Relaxed structures from a DFT study of C at the coincidence interface of Rh(111) with Si-terminated 3C-SiC(111)

They can include metastable forms and reference structures, such as a clean host or a free molecule. Learned potentials proposed many of the starting structures, and made any amorphous part.

A slab (C37Rh84Si36, net moment 2.5 μB), relaxed in r2SCAN with the first 30 atoms held:
157
Lattice="8.0618 4.6545 0 -8.0618 4.6545 0 0 0 36.14" pbc="T T F"
Si -5.377 3.107 14.035
Si -0.003 3.106 14.035
Si 5.372 3.107 14.035
Si -2.696 4.651 14.035
Si 2.679 4.651 14.035
Si 8.054 4.651 14.035
Si -5.374 6.2 14.035
Si 0 6.201 14.035
Si 5.375 6.201 14.035
C -4.483 4.653 14.525
C 0.892 4.653 14.525
C 6.267 4.653 14.525
C 0.892 1.55 14.658
C -1.795 3.102 14.677
C 3.579 3.101 14.677
C -1.795 6.204 14.658
C 3.579 6.204 14.658
C 0.892 7.756 14.677
Rh -3.145 2.312 16.517
Rh -0.436 2.327 16.517
Rh 2.23 2.311 16.517
Rh -7.179 4.664 16.517
Rh -1.804 4.665 16.517
Rh 3.57 4.665 16.517
Rh -3.123 6.982 16.517
Rh -0.457 6.966 16.517
Rh 2.251 6.982 16.517
Rh -4.483 4.653 16.585
Rh 0.892 4.653 16.585
Rh 6.267 4.653 16.585
C -1.795 3.101 5.686
Si 2.69 1.562 6.426
Si 5.357 3.1 6.426
Si 2.691 4.64 6.426
Si 0.005 6.219 6.426
Si 2.666 7.755 6.426
Si 0.006 9.292 6.426
Si -2.653 1.616 6.572
Si -0.08 3.1 6.572
Si -2.652 4.586 6.572
C 0.871 1.555 7.024
C -4.467 4.637 7.021
C 0.871 4.647 7.021
C 6.272 4.674 7.021
C -1.789 6.182 7.024
C 3.595 6.22 7.024
C 3.579 3.101 7.063
C 0.892 7.755 7.065
C -1.795 3.101 7.368
Si 0.887 1.551 8.982
Si 3.579 3.101 8.978
Si -4.479 4.649 8.978
Si 0.887 4.651 8.978
Si 6.268 4.658 8.978
Si -1.793 6.198 8.982
Si 3.583 6.208 8.982
Si 0.892 7.755 8.972
Si -1.795 3.101 9.171
C -0.891 1.53 9.632
C -3.607 3.103 9.632
C 1.784 3.103 9.576
C -6.27 4.655 9.567
C -0.887 4.669 9.632
C 4.479 4.655 9.576
C -3.586 6.199 9.576
C 1.788 6.2 9.567
C -0.903 7.757 9.567
Si -0.893 1.534 11.535
Si -3.604 3.103 11.535
Si 1.785 3.103 11.504
Si -6.27 4.654 11.502
Si -0.889 4.666 11.535
Si 4.478 4.654 11.504
Si -3.587 6.201 11.504
Si 1.787 6.2 11.502
Si -0.902 7.758 11.502
C -2.696 1.558 12.11
C 2.679 1.559 12.098
C -0.008 3.092 12.109
C -2.681 4.653 12.109
C 2.694 4.651 12.098
C -0.003 6.222 12.109
C -2.697 7.747 12.098
C 2.668 7.747 12.109
C 0.012 9.297 12.109
Rh 0.891 1.549 18.669
Rh -1.8 1.563 18.736
Rh -5.836 3.867 18.736
Rh -3.126 3.873 18.736
Rh -0.461 3.867 18.736
Rh 2.249 3.873 18.736
Rh 4.913 3.867 18.736
Rh -4.487 6.217 18.736
Rh -1.796 6.204 18.669
Rh 0.887 6.217 18.736
Rh 3.578 6.203 18.669
Rh -0.439 8.527 18.736
Rh -0.452 0.774 20.903
Rh -4.484 3.098 20.903
Rh -1.796 3.1 20.934
Rh 0.891 3.098 20.903
Rh 3.578 3.1 20.934
Rh -5.83 5.428 20.904
Rh -3.139 5.428 20.903
Rh -0.455 5.428 20.904
Rh 2.235 5.428 20.903
Rh 4.919 5.428 20.904
Rh -1.796 7.753 20.903
Rh 0.891 7.755 20.934
Rh -3.143 2.325 23.107
Rh -0.452 2.322 23.107
Rh 2.232 2.325 23.107
Rh -7.17 4.653 23.107
Rh -4.484 4.652 23.11
Rh -1.795 4.653 23.107
Rh 0.891 4.651 23.11
Rh 3.579 4.653 23.107
Rh 6.265 4.652 23.11
Rh -3.14 6.976 23.107
Rh -0.455 6.979 23.107
Rh 2.235 6.976 23.107
Rh -1.797 1.547 25.315
Rh 0.89 1.548 25.308
Rh -5.828 3.876 25.314
Rh -3.142 3.875 25.315
Rh -0.454 3.876 25.314
Rh 2.232 3.875 25.315
Rh 4.921 3.876 25.314
Rh -4.484 6.202 25.315
Rh -1.797 6.203 25.308
Rh 0.89 6.202 25.314
Rh 3.577 6.203 25.308
Rh -0.455 8.53 25.315
Rh -0.452 0.773 27.492
Rh -4.484 3.1 27.492
Rh -1.797 3.1 27.493
Rh 0.89 3.099 27.492
Rh 3.578 3.1 27.493
Rh -5.828 5.428 27.492
Rh -3.139 5.427 27.492
Rh -0.453 5.428 27.492
Rh 2.235 5.427 27.492
Rh 4.921 5.428 27.492
Rh -1.797 7.754 27.492
Rh 0.891 7.754 27.493
Rh -3.144 2.322 29.645
Rh -0.454 2.322 29.645
Rh 2.231 2.322 29.645
Rh -7.174 4.652 29.645
Rh -4.486 4.65 29.645
Rh -1.8 4.651 29.645
Rh 0.889 4.65 29.645
Rh 3.575 4.652 29.645
Rh 6.263 4.65 29.645
Rh -3.141 6.977 29.645
Rh -0.457 6.976 29.645
Rh 2.233 6.977 29.645

A slab (C37Rh84Si36, net moment 3.4 μB), relaxed in r2SCAN with the first 30 atoms held:
157
Lattice="8.0618 4.6545 0 -8.0618 4.6545 0 0 0 36.14" pbc="T T F"
Si -5.377 3.107 14.035
Si -0.003 3.106 14.035
Si 5.372 3.107 14.035
Si -2.696 4.651 14.035
Si 2.679 4.651 14.035
Si 8.054 4.651 14.035
Si -5.374 6.2 14.035
Si 0 6.201 14.035
Si 5.375 6.201 14.035
C -4.483 4.653 14.525
C 0.892 4.653 14.525
C 6.267 4.653 14.525
C 0.892 1.55 14.658
C -1.795 3.102 14.677
C 3.579 3.101 14.677
C -1.795 6.204 14.658
C 3.579 6.204 14.658
C 0.892 7.756 14.677
Rh -3.145 2.312 16.517
Rh -0.436 2.327 16.517
Rh 2.23 2.311 16.517
Rh -7.179 4.664 16.517
Rh -1.804 4.665 16.517
Rh 3.57 4.665 16.517
Rh -3.123 6.982 16.517
Rh -0.457 6.966 16.517
Rh 2.251 6.982 16.517
Rh -4.483 4.653 16.585
Rh 0.892 4.653 16.585
Rh 6.267 4.653 16.585
Si 2.683 1.55 6.496
Si -0.004 3.1 6.496
Si 5.37 3.101 6.496
Si -2.69 4.653 6.496
Si 2.685 4.653 6.496
Si 8.059 4.653 6.496
Si -0.004 6.205 6.496
Si 5.371 6.205 6.496
Si 2.683 7.755 6.496
C 0.892 1.55 7.093
C -1.795 3.101 7.094
C 3.579 3.101 7.094
C -4.482 4.653 7.089
C 0.892 4.653 7.089
C 6.267 4.653 7.089
C -1.795 6.204 7.093
C 3.579 6.204 7.093
C 0.892 7.756 7.094
Si 0.892 1.55 9.001
Si -1.795 3.101 9.002
Si 3.579 3.101 9.002
Si -4.482 4.653 8.996
Si 0.892 4.653 8.996
Si 6.267 4.653 8.996
Si -1.795 6.204 9.001
Si 3.579 6.204 9.001
Si 0.892 7.756 9.002
C -0.901 1.547 9.61
C -3.588 3.104 9.61
C 1.786 3.104 9.61
C -6.271 4.653 9.61
C -0.897 4.653 9.61
C 4.478 4.653 9.61
C -3.588 6.202 9.61
C 1.787 6.202 9.61
C -0.901 7.758 9.61
Si -0.9 1.547 11.513
Si -3.588 3.103 11.512
Si 1.786 3.103 11.513
Si -6.271 4.653 11.513
Si -0.897 4.653 11.513
Si 4.478 4.653 11.513
Si -3.588 6.202 11.513
Si 1.787 6.202 11.513
Si -0.901 7.758 11.513
C -2.696 1.56 12.121
C 2.679 1.56 12.121
C -0.01 3.092 12.121
C -8.054 4.652 12.121
C -2.68 4.652 12.121
C 2.695 4.652 12.121
C -0.008 6.214 12.121
C -2.697 7.746 12.121
C 2.677 7.746 12.121
Rh 0.89 1.548 18.669
Rh -1.8 1.563 18.736
Rh -5.838 3.867 18.735
Rh -3.128 3.872 18.736
Rh -0.463 3.866 18.735
Rh 2.248 3.871 18.736
Rh 4.913 3.867 18.736
Rh -4.488 6.217 18.736
Rh -1.797 6.203 18.672
Rh 0.886 6.216 18.737
Rh 3.577 6.203 18.672
Rh -0.439 8.526 18.736
Rh -0.454 0.773 20.902
Rh -4.485 3.097 20.904
Rh -1.798 3.1 20.934
Rh 0.889 3.098 20.902
Rh 3.577 3.1 20.933
Rh -5.83 5.427 20.903
Rh -3.14 5.427 20.904
Rh -0.457 5.427 20.905
Rh 2.234 5.428 20.904
Rh 4.917 5.427 20.905
Rh -1.799 7.752 20.904
Rh 0.89 7.753 20.934
Rh -3.144 2.323 23.109
Rh -0.456 2.322 23.103
Rh 2.231 2.324 23.103
Rh -4.484 4.649 23.109
Rh 6.261 4.649 23.11
Rh -7.172 4.651 23.104
Rh -1.796 4.652 23.11
Rh 0.888 4.653 23.109
Rh 3.576 4.652 23.109
Rh -3.142 6.975 23.109
Rh -0.458 6.979 23.109
Rh 2.233 6.976 23.11
Rh 0.887 1.547 25.277
Rh -1.804 1.554 25.31
Rh -5.835 3.867 25.31
Rh -3.149 3.877 25.318
Rh -0.465 3.874 25.31
Rh 2.239 3.873 25.31
Rh 4.923 3.877 25.318
Rh -4.483 6.209 25.31
Rh -1.8 6.201 25.309
Rh 0.888 6.195 25.318
Rh 3.574 6.201 25.309
Rh -0.452 8.521 25.31
Rh -0.498 0.747 27.47
Rh -4.495 3.098 27.503
Rh -1.819 3.109 27.502
Rh 0.887 3.147 27.471
Rh 3.593 3.108 27.502
Rh -5.788 5.401 27.471
Rh -3.146 5.433 27.502
Rh -0.46 5.419 27.503
Rh 2.236 5.419 27.502
Rh 4.923 5.432 27.502
Rh 0.887 7.731 27.502
Rh -1.792 7.753 27.502
C 0.888 1.547 28.759
Rh -3.159 2.306 29.659
Rh -4.453 4.627 29.683
Rh 6.223 4.627 29.683
Rh -1.797 4.667 29.66
Rh 0.885 4.69 29.683
Rh 3.567 4.667 29.659
Rh -3.132 6.962 29.659
Rh -0.478 6.971 29.658
Rh 2.248 6.97 29.66
Rh -0.543 2.371 29.823
Rh 2.313 2.37 29.828
Rh -7.176 4.55 29.823
